Relaxed surfaces of TiV3 (Cmmm)

Miller indices refer to the conventional cell with roughly a = 3.1 Å, b = 4.3 Å, c = 8.6 Å. A slab's termination, or an adsorbate's site, needn't be the most stable one. Unless it was free, the lattice is the bulk crystal's, which may come from another functional.

A (112) slab (10 Ti and 30 V atoms), relaxed in r2SCAN:
40
Lattice="5.3843 0 0 -0.7931 9.9415 0 0 0 23.5004" pbc="T T F"
Ti 1.079 1.439 7.346
Ti 3.771 1.439 7.346
V 0.763 8.626 7.531
V 3.455 8.626 7.531
V -0.056 3.863 7.614
V 2.636 3.863 7.614
V 1.833 6.219 7.646
V 4.526 6.219 7.646
Ti 0.02 0.028 9.463
Ti 2.712 0.028 9.463
V 1.804 2.544 9.602
V 4.497 2.544 9.602
V -0.018 7.357 9.648
V 2.674 7.357 9.648
V 0.894 4.966 9.663
V 3.586 4.966 9.663
V 0.898 1.355 11.738
V 3.59 1.355 11.738
V 0 3.702 11.75
V 2.692 3.702 11.75
V 1.794 6.05 11.763
V 4.486 6.05 11.763
Ti 0.95 8.673 11.75
Ti 3.642 8.673 11.75
V 1.798 2.439 13.838
V 4.49 2.439 13.838
V 0.018 0.048 13.853
V 2.71 0.048 13.853
V 0.888 4.86 13.898
V 3.58 4.86 13.898
Ti -0.02 7.377 14.037
Ti 2.672 7.377 14.037
V 0.859 1.185 15.855
V 3.551 1.185 15.855
V 0.056 3.542 15.887
V 2.748 3.542 15.887
V 1.136 8.72 15.969
V 3.828 8.72 15.969
Ti 1.614 5.965 16.155
Ti 4.306 5.965 16.155

A (001) slab (4 Ti and 12 V atoms, net moment 3 μB), relaxed in r2SCAN with the first 6 atoms held:
16
Lattice="2.6845 0 0 0.78 5.0362 0 0 0 29.5837" pbc="T T F"
V 0 0 11.64
V 1.732 2.518 11.64
V 0.866 1.259 13.654
V 2.598 3.777 13.654
Ti 0 0 15.93
Ti 1.732 2.518 15.93
Ti 2.673 0.001 7.501
Ti 1.744 2.517 7.501
V 0.866 1.259 9.65
V 2.598 3.777 9.628
V 0.866 1.259 18.201
V 2.598 3.777 18.202
V 0 0 20.254
V 1.732 2.518 20.254
V 0.866 1.259 22.211
V 2.598 3.777 22.211

A (114) slab (14 Ti and 42 V atoms, net moment 0.5 μB), relaxed in r2SCAN:
56
Lattice="5.3843 0 0 1.1059 13.2095 0 0 0 25.9171" pbc="T T F"
V 5.555 9.645 7.702
V 2.871 9.704 7.699
Ti 3.082 6.246 7.992
Ti 5.815 6.172 8.069
V 1.954 12.005 8.3
V 4.661 12.004 8.309
V 2.507 1.201 8.824
V 5.203 1.159 8.886
V 1.908 8.085 9.236
V 4.601 8.068 9.261
Ti 2.047 3.961 9.456
Ti 4.745 3.967 9.471
V 1.012 10.329 9.903
V 3.707 10.33 9.905
V 2.821 12.61 10.512
V 5.509 12.603 10.52
V 1.049 6.174 10.605
V 3.744 6.191 10.579
Ti 0.97 1.946 11.11
Ti 3.659 1.95 11.083
V 2.837 8.493 11.566
V 5.526 8.511 11.572
V 2.813 4.335 12.051
V 5.495 4.333 12.067
V 1.931 10.753 12.285
V 4.607 10.775 12.258
Ti 0 0 12.959
Ti 2.692 0 12.959
V 1.905 6.598 12.953
V 4.585 6.611 12.964
V 4.56 2.456 13.633
V 1.883 2.434 13.659
V 0.996 8.876 13.851
V 3.677 8.874 13.866
V 0.964 4.699 14.345
V 3.653 4.716 14.351
Ti 2.831 11.259 14.834
Ti 5.52 11.263 14.807
V 2.746 7.018 15.338
V 5.441 7.035 15.312
V 0.981 0.606 15.397
V 3.669 0.599 15.405
V 2.783 2.879 16.012
V 5.478 2.881 16.015
Ti 1.745 9.243 16.446
Ti 4.443 9.248 16.461
V 1.889 5.141 16.656
V 4.582 5.124 16.681
V 1.287 12.05 17.031
V 3.983 12.008 17.093
V 1.829 1.205 17.608
V 4.536 1.204 17.618
Ti 0.675 7.038 17.848
Ti 3.408 6.964 17.925
V 3.619 3.505 18.218
V 0.935 3.565 18.216

A (011) slab (12 Ti and 36 V atoms), relaxed in r2SCAN:
48
Lattice="6.1128 0 0 0.0135 9.653 0 0 0 26.3748" pbc="T T F"
V 2.974 4.694 7.592
V 6.03 4.694 7.592
Ti 3.023 1.932 8.178
Ti 6.08 1.932 8.178
V 1.441 6.574 8.461
V 4.498 6.574 8.461
V 3.035 8.535 9.265
V 6.091 8.535 9.265
V 1.471 3.833 9.356
V 4.528 3.833 9.356
Ti 1.507 0.989 10.159
Ti 4.563 0.989 10.159
V 3.025 5.733 10.289
V 6.081 5.733 10.289
V 1.505 7.586 11.165
V 4.562 7.586 11.165
V 3.037 2.931 11.265
V 6.093 2.931 11.265
V 1.523 4.796 12.235
V 4.58 4.796 12.235
Ti 3.064 9.57 12.163
Ti 6.121 9.57 12.163
V 3.044 6.672 13.121
V 6.101 6.672 13.121
V 1.547 1.967 13.254
V 4.603 1.967 13.254
V 0.012 3.844 14.14
V 3.068 3.844 14.14
Ti 1.54 8.722 14.212
Ti 4.597 8.722 14.212
V 1.555 5.708 15.11
V 4.611 5.708 15.11
V 0.03 1.054 15.21
V 3.086 1.054 15.21
V 1.567 2.906 16.085
V 4.623 2.906 16.085
Ti 0.028 7.651 16.215
Ti 3.085 7.651 16.215
V 0.064 4.807 17.019
V 3.12 4.807 17.019
V 1.556 0.104 17.11
V 4.613 0.104 17.11
V 0.094 2.065 17.914
V 3.15 2.065 17.914
Ti 1.568 6.707 18.197
Ti 4.624 6.707 18.197
V 1.618 3.946 18.783
V 4.674 3.946 18.783

A (010) slab (10 Ti and 30 V atoms), relaxed in r2SCAN:
40
Lattice="6.1128 0 0 -3.0564 8.5798 0 0 0 23.5468" pbc="T T F"
Ti 1.532 0 7.19
Ti 4.589 0 7.19
V 0.03 2.262 7.55
V 3.087 2.262 7.55
V 0.03 6.318 7.55
V 3.087 6.318 7.55
V -1.518 4.29 7.609
V 1.538 4.29 7.609
Ti 0.011 0 9.456
Ti 3.067 0 9.456
V 1.54 2.234 9.612
V 4.597 2.234 9.612
V 0.015 4.29 9.642
V 3.071 4.29 9.642
V -1.516 6.346 9.612
V 1.54 6.346 9.612
Ti 1.521 0 11.773
Ti 4.578 0 11.773
V -0.007 2.234 11.773
V 3.05 2.234 11.773
V 1.521 4.29 11.773
V 4.578 4.29 11.773
V -0.007 6.345 11.773
V 3.05 6.345 11.773
V 1.502 2.234 13.935
V 4.559 2.234 13.935
V -0.028 4.29 13.905
V 3.028 4.29 13.905
V -1.554 6.346 13.935
V 1.502 6.346 13.935
Ti 3.032 0 14.091
Ti 6.088 0 14.091
V 1.505 4.29 15.938
V 4.561 4.29 15.938
V -0.044 2.262 15.997
V 3.013 2.262 15.997
V -0.044 6.318 15.997
V 3.013 6.318 15.997
Ti 1.511 0 16.357
Ti 4.567 0 16.357

A (012) slab (14 Ti and 42 V atoms), relaxed in r2SCAN:
56
Lattice="6.1128 0 0 3.0834 12.3239 0 0 0 24.1267" pbc="T T F"
Ti 3.095 3.284 7.355
Ti 6.151 3.284 7.355
V 3.197 12.186 7.443
V 6.253 12.186 7.443
V 3.214 9.099 7.618
V 6.271 9.099 7.618
V 3.177 6.159 7.675
V 6.233 6.159 7.675
Ti 1.58 1.589 8.823
Ti 4.636 1.589 8.823
V 1.612 4.63 9.031
V 4.668 4.63 9.031
V 4.624 10.694 8.964
V 7.681 10.694 8.964
V 4.675 7.68 9.056
V 7.732 7.68 9.056
Ti 0.034 0.022 10.466
Ti 3.091 0.022 10.466
V 3.096 3.138 10.529
V 6.152 3.138 10.529
V 3.113 6.104 10.542
V 6.17 6.104 10.542
V 3.09 9.12 10.487
V 6.147 9.12 10.487
V 1.531 1.556 12.076
V 4.588 1.556 12.076
V 1.535 4.574 12.063
V 4.591 4.574 12.063
V 4.595 7.593 12.05
V 7.651 7.593 12.05
Ti 4.605 10.736 12.063
Ti 7.661 10.736 12.063
V 3.036 0.028 13.64
V 6.092 0.028 13.64
V 3.013 3.045 13.585
V 6.069 3.045 13.585
V 3.03 6.011 13.598
V 6.087 6.011 13.598
Ti 3.036 9.127 13.66
Ti 6.092 9.127 13.66
V 1.451 1.469 15.071
V 4.507 1.469 15.071
V 1.458 4.519 15.096
V 4.514 4.519 15.096
V 4.585 10.779 15.162
V 7.642 10.779 15.162
Ti 4.546 7.559 15.303
Ti 7.603 7.559 15.303
V 2.912 0.049 16.509
V 5.968 0.049 16.509
V 2.949 2.989 16.452
V 6.006 2.989 16.452
V 2.956 9.286 16.683
V 6.013 9.286 16.683
Ti 3.031 5.864 16.771
Ti 6.088 5.864 16.771

A (111) slab (12 Ti and 36 V atoms), relaxed in r2SCAN:
48
Lattice="2.6845 0 0 0.78 17.8835 0 0 0 29.1972" pbc="T T F"
V 2.598 3.993 7.629
V 0.822 6.352 8.083
V 2.336 15.285 8.236
Ti 3.41 17.783 8.492
Ti 1.768 8.84 8.563
V 2.441 11.582 9.172
V 0.832 2.499 9.283
V 1.698 4.811 9.839
V 0.709 13.8 9.968
V 2.555 7.161 10.349
V 1.51 16.09 10.384
Ti 0.635 9.735 10.798
Ti 1.531 0.7 10.877
V 2.546 3.225 11.643
V 1.582 12.175 11.599
V 0.771 5.561 12.188
V 2.416 14.485 12.275
V 1.638 7.859 12.731
V 3.342 16.786 12.807
Ti 0.887 1.367 13.423
Ti 2.604 10.304 13.391
V 1.69 3.976 13.985
V 0.703 12.881 14.019
V 2.526 6.256 14.561
V 1.541 15.172 14.638
V 0.678 8.547 15.179
V 2.38 17.454 15.214
Ti 2.407 2.179 15.776
Ti 1.458 11.123 15.807
V 0.727 4.643 16.392
V 2.428 13.569 16.467
V 1.651 6.943 16.924
V 3.298 15.868 17.01
V 0.744 0.32 17.557
V 2.484 9.252 17.598
Ti 1.757 2.846 18.323
Ti 0.749 11.695 18.399
V 2.556 5.338 18.816
V 1.513 14.268 18.849
V 0.673 7.629 19.231
V 2.371 16.619 19.359
V 2.457 1.047 19.916
V 1.625 9.848 20.024
Ti 2.3 12.589 20.635
Ti 0.656 3.646 20.707
V 1.729 6.145 20.963
V 3.246 15.077 21.115
V 1.473 17.438 21.569

A (113) slab (12 Ti and 36 V atoms, net moment 13.9 μB), relaxed in r2SCAN:
48
Lattice="2.6845 0 0 -0.3445 22.8632 0 0 0 26.0396" pbc="T T F"
Ti 1.678 1.547 7.449
V 0.521 22.189 8.087
V 0.708 11.081 8.203
V 2.382 19.916 8.445
V 2.348 8.625 8.468
V 1.443 17.329 8.683
V 1.48 6.026 8.833
Ti 0.747 14.624 9.046
Ti 0.645 3.36 9.18
V 2.634 0.892 9.837
V 2.35 12.403 9.984
V 1.482 10.05 10.271
V 1.403 21.382 10.262
V 0.56 18.949 10.52
V 0.601 7.622 10.597
Ti 2.341 16.368 10.88
Ti 2.409 5.072 11.077
V 1.649 2.521 11.662
V 1.479 13.976 11.666
V 0.797 0.122 12.114
V 0.594 11.562 12.169
V 2.313 20.586 12.506
V 2.392 9.186 12.564
Ti 1.496 18.029 12.937
Ti 1.451 6.715 13.102
V 0.635 4.158 13.534
V 0.556 15.558 13.475
V 2.495 1.759 13.926
V 2.354 13.182 13.87
V 1.469 10.768 14.373
V 1.299 22.223 14.378
Ti 0.538 19.672 14.963
Ti 0.607 8.376 15.16
V 2.347 17.122 15.442
V 2.387 5.795 15.519
V 1.545 3.362 15.777
V 1.466 14.694 15.769
V 0.598 12.341 16.056
V 0.659 0.989 16.202
Ti 2.302 21.384 16.86
Ti 2.2 10.12 16.993
V 1.468 18.718 17.206
V 1.505 7.415 17.356
V 0.565 4.828 17.595
V 0.6 16.119 17.572
V 2.24 13.663 17.837
V 2.427 2.555 17.953
Ti 1.614 0.333 18.591

A (013) slab (18 Ti and 54 V atoms), relaxed in r2SCAN:
72
Lattice="6.1128 0 0 0.0406 15.8022 0 0 0 25.2875" pbc="T T F"
V 0.3 14.003 7.562
V 3.356 14.003 7.562
Ti 1.48 9.702 7.836
Ti 4.536 9.702 7.836
V 0.2 1.058 8.009
V 3.256 1.058 8.009
V 0.084 4.158 8.361
V 3.141 4.158 8.361
Ti 2.979 7.548 8.743
Ti 6.035 7.548 8.743
V 1.789 12.254 8.739
V 4.845 12.254 8.739
V 1.72 15.15 9.174
V 4.776 15.15 9.174
V 1.542 2.382 9.598
V 4.598 2.382 9.598
V 0.027 10.44 9.792
V 3.084 10.44 9.792
Ti 1.491 5.6 10.047
Ti 4.548 5.6 10.047
V 0.145 13.392 10.415
V 3.202 13.392 10.415
V 0.029 0.553 10.827
V 3.085 0.553 10.827
V 1.495 8.598 10.753
V 4.551 8.598 10.753
Ti 3.037 3.734 11.364
Ti 6.094 3.734 11.364
V 1.596 11.551 11.589
V 4.653 11.551 11.589
V 2.999 6.826 11.953
V 6.055 6.826 11.953
V 1.603 14.531 12.115
V 4.659 14.531 12.115
Ti 1.535 1.857 12.644
Ti 4.591 1.857 12.644
V 0.027 9.758 12.644
V 3.083 9.758 12.644
V 1.508 4.986 13.172
V 4.564 4.986 13.172
V 0.112 12.691 13.334
V 3.168 12.691 13.334
V 1.514 7.966 13.698
V 4.571 7.966 13.698
Ti 0.073 15.783 13.924
Ti 3.129 15.783 13.924
V 3.041 3.162 14.461
V 6.097 3.162 14.461
V 1.616 10.919 14.534
V 4.672 10.919 14.534
V 2.965 6.124 14.872
V 6.022 6.124 14.872
Ti 1.619 13.917 15.24
Ti 4.676 13.917 15.24
V 0.027 9.077 15.496
V 3.083 9.077 15.496
V 1.528 1.332 15.689
V 4.584 1.332 15.689
V 1.391 4.367 16.113
V 4.447 4.367 16.113
V 1.322 7.262 16.549
V 4.378 7.262 16.549
Ti 0.132 11.969 16.544
Ti 3.188 11.969 16.544
V 3.026 15.358 16.926
V 6.083 15.358 16.926
V 2.87 2.657 17.278
V 5.926 2.657 17.278
Ti 1.63 9.815 17.451
Ti 4.687 9.815 17.451
V 2.811 5.514 17.725
V 5.867 5.514 17.725

A (100) slab (14 Ti and 42 V atoms), relaxed in r2SCAN:
56
Lattice="8.8468 0 0 -4.4234 8.5798 0 0 0 23.8691" pbc="T T F"
Ti 0.036 0 7.265
Ti 4.46 0 7.265
V 2.192 2.255 7.514
V 6.616 2.255 7.514
V 0.111 4.29 7.53
V 4.534 4.29 7.53
V -2.231 6.325 7.514
V 2.192 6.325 7.514
Ti 2.261 0 8.796
Ti 6.684 0 8.796
V 0.024 2.212 8.888
V 4.448 2.212 8.888
V 2.205 4.29 8.92
V 6.629 4.29 8.92
V 0.024 6.367 8.888
V 4.448 6.367 8.888
Ti 0.048 0 10.312
Ti 4.471 0 10.312
V 2.232 2.244 10.42
V 6.656 2.244 10.42
V 0.02 4.29 10.43
V 4.443 4.29 10.43
V -2.191 6.336 10.42
V 2.232 6.336 10.42
Ti 2.235 0 11.935
Ti 6.658 0 11.935
V 0.023 2.229 11.935
V 4.447 2.229 11.935
V -2.188 4.29 11.935
V 2.235 4.29 11.935
V 0.023 6.351 11.935
V 4.447 6.351 11.935
V 2.238 2.244 13.449
V 6.661 2.244 13.449
V 0.027 4.29 13.439
V 4.45 4.29 13.439
V -2.186 6.336 13.449
V 2.238 6.336 13.449
Ti 4.422 0 13.558
Ti 8.846 0 13.558
V -2.159 4.29 14.95
V 2.265 4.29 14.95
V 0.023 2.212 14.981
V 4.446 2.212 14.981
V 0.023 6.367 14.981
V 4.446 6.367 14.981
Ti 2.209 0 15.073
Ti 6.633 0 15.073
V -0.064 4.29 16.339
V 4.359 4.29 16.339
V 2.278 2.255 16.356
V 6.701 2.255 16.356
V -2.146 6.325 16.356
V 2.278 6.325 16.356
Ti 0.01 0 16.604
Ti 4.434 0 16.604

A (119) slab (12 Ti and 36 V atoms, net moment 6.8 μB), relaxed in r2SCAN with the first 23 atoms held:
48
Lattice="2.6845 0 0 -0.5167 24.2328 0 0 0 28.1738" pbc="T T F"
V 1.646 5.082 11.707
Ti 0.608 11.775 11.808
V 2.254 18.468 11.908
V 1.732 0.836 12.254
V 0.694 7.437 12.599
Ti 2.34 14.13 12.699
V 1.302 20.823 12.8
V 0.78 3.191 13.145
V 2.426 9.792 13.491
Ti 1.388 16.485 13.591
V 0.349 23.178 13.691
V 2.512 5.546 14.037
V 1.474 12.147 14.382
Ti 0.435 18.84 14.482
V 2.598 1.301 14.583
V 1.56 7.901 14.928
V 0.522 14.502 15.274
Ti 2.168 21.195 15.374
V 1.646 3.656 15.474
V 0.608 10.256 15.82
V 2.254 16.857 16.165
Ti 1.215 23.55 16.266
V 0.694 6.011 16.366
Ti -0.252 23.841 7.426
Ti 1.696 2.065 8.223
V -0.339 20.325 8.152
V 1.222 22.382 9.105
Ti 1.043 4.586 9.246
V 1.317 18.309 9.558
V 0.881 0.369 9.915
Ti -0.075 6.994 10.114
V 0.42 20.44 10.463
V 2.624 2.712 10.725
Ti 1.446 9.313 11.049
V 0.498 16.202 11.115
V -0.477 22.757 11.437
V 2.333 12.559 16.711
Ti 0.73 1.932 16.939
V 1.325 19.166 17.075
V 2.394 8.343 17.224
V 1.385 14.88 17.599
V 0.425 21.422 17.825
V 1.437 10.666 18.117
V 0.474 17.142 18.514
V 0.475 12.964 18.992
V 2.261 19.301 19.39
V 2.264 15.221 19.933
V 1.312 17.397 20.787

A (132) slab (18 Ti and 54 V atoms), relaxed in r2SCAN:
72
Lattice="5.0963 0 0 -0.8217 17.9612 0 0 0 24.9152" pbc="T T F"
Ti 0.094 1.078 7.199
Ti -0.317 10.058 7.199
V 0.256 7.298 7.613
V -0.155 16.279 7.613
V 3.205 2.764 7.723
V 1.902 5.034 7.71
V 2.794 11.745 7.723
V 1.492 14.015 7.71
Ti 2.498 0.28 8.375
Ti 2.088 9.261 8.375
V 4.592 4.721 8.844
V 4.181 13.702 8.844
V 0.97 2.616 8.885
V 3.23 6.878 8.917
V 0.559 11.597 8.885
V 2.819 15.859 8.917
Ti -0.373 8.945 9.723
Ti -0.783 17.926 9.723
V 0.936 6.585 9.894
V 0.525 15.566 9.894
V 3.696 2.193 9.999
V 2.332 4.363 10.023
V 3.285 11.173 9.999
V 1.921 13.343 10.023
Ti 2.359 8.575 11.089
Ti 1.948 17.555 11.089
V 3.694 6.227 11.221
V 3.284 15.208 11.221
V 1.383 1.851 11.3
V -0.012 4.058 11.251
V 0.972 10.832 11.3
V -0.423 13.039 11.251
V 4.11 1.513 12.465
V 2.754 3.707 12.458
V 1.397 5.9 12.45
Ti 0 8.197 12.458
V 3.7 10.494 12.465
V 2.343 12.687 12.458
V 0.986 14.881 12.45
Ti -0.411 17.178 12.458
V 4.124 5.562 13.615
V 3.713 14.543 13.615
V 1.813 1.186 13.694
V 0.423 3.355 13.664
V 1.402 10.167 13.694
V 0.012 12.335 13.664
Ti 2.738 7.819 13.826
Ti 2.327 16.8 13.826
V 3.175 3.051 14.892
V 1.811 5.221 14.917
V 2.764 12.031 14.892
V 1.4 14.201 14.917
V 4.571 0.828 15.022
V 4.16 9.809 15.022
Ti 0.373 7.449 15.192
Ti -0.038 16.429 15.192
V 2.277 0.535 15.998
V 4.537 4.797 16.03
V 1.866 9.516 15.998
V 4.126 13.778 16.03
V 0.915 2.692 16.071
V 0.504 11.673 16.071
Ti 3.009 7.133 16.54
Ti 2.598 16.114 16.54
V 3.605 2.379 17.205
V 2.302 4.649 17.192
V 3.194 11.359 17.205
V 1.891 13.63 17.192
V 0.155 0.115 17.302
V -0.256 9.095 17.302
Ti 0.317 6.336 17.716
Ti -0.094 15.316 17.716
